Relaxed structures from a DFT study of the gas-phase ligand exchange MoF5 + AlCl3 → MoClF4 + AlCl2F

They can include metastable forms and fragments. Learned potentials proposed many of the starting structures.

A free molecule (5 F and 1 Mo atoms, doublet), relaxed in ωB97X-D3(BJ):
6
pbc="F F F"
Mo 0.046 -0.018 -0.003
F -0.372 1.456 -0.965
F 0.54 1.07 1.429
F -1.38 -0.601 0.949
F 1.649 -0.814 0.023
F -0.484 -1.091 -1.434

A free molecule (1 Cl, 4 F and 1 Mo atoms, doublet), relaxed in ωB97X-D3(BJ):
6
pbc="F F F"
Mo 0.014 -0.089 0.06
Cl -0.276 1.72 -1.172
F -0.95 -0.102 1.577
F -1.383 -0.969 -0.813
F 1.171 -1.271 -0.641
F 1.424 0.711 0.989

The products' complex (1 Al, 3 Cl, 5 F and 1 Mo atoms, doublet), relaxed in ωB97X-D3(BJ):
10
pbc="F F F"
Mo 0.443 0.678 0.988
F -0.939 1.703 0.462
F 0.055 0.759 2.767
F -0.995 -0.866 0.383
F 1.473 -0.792 1.104
F 0.591 0.287 -1.086
Al -0.664 -0.986 -1.362
Cl 0.245 -2.789 -1.839
Cl -2.226 -0.211 -2.486
Cl 2.017 2.218 1.07

The products' complex (1 Al, 3 Cl, 5 F and 1 Mo atoms, doublet), relaxed in ωB97X-V:
10
pbc="F F F"
Mo 0.436 0.666 0.97
F -0.933 1.706 0.439
F 0.032 0.73 2.745
F -0.976 -0.842 0.397
F 1.482 -0.795 1.082
F 0.597 0.292 -1.089
Al -0.657 -0.977 -1.354
Cl 0.244 -2.789 -1.814
Cl -2.234 -0.206 -2.461
Cl 2.009 2.214 1.084

An intermediate (1 Al, 3 Cl, 5 F and 1 Mo atoms, doublet), relaxed in ωB97X-D3(BJ):
10
pbc="F F F"
Mo -0.034 0.345 1.26
F -1.086 1.639 0.574
F 0.868 1.38 2.458
F -1.254 -0.208 2.503
F 1.003 -1.123 1.392
F -0.908 -0.773 -0.294
Al 0.03 -0.502 -1.779
Cl 1.039 -2.234 -2.307
Cl -1.092 0.592 -3.137
Cl 1.435 0.885 -0.67

An intermediate (1 Al, 3 Cl, 5 F and 1 Mo atoms, doublet), relaxed in ωB97X-V:
10
pbc="F F F"
Mo -0.037 0.348 1.279
F -1.079 1.644 0.589
F 0.852 1.373 2.491
F -1.264 -0.21 2.509
F 1.003 -1.116 1.406
F -0.888 -0.76 -0.3
Al 0.035 -0.504 -1.805
Cl 1.038 -2.243 -2.333
Cl -1.1 0.582 -3.162
Cl 1.441 0.887 -0.675
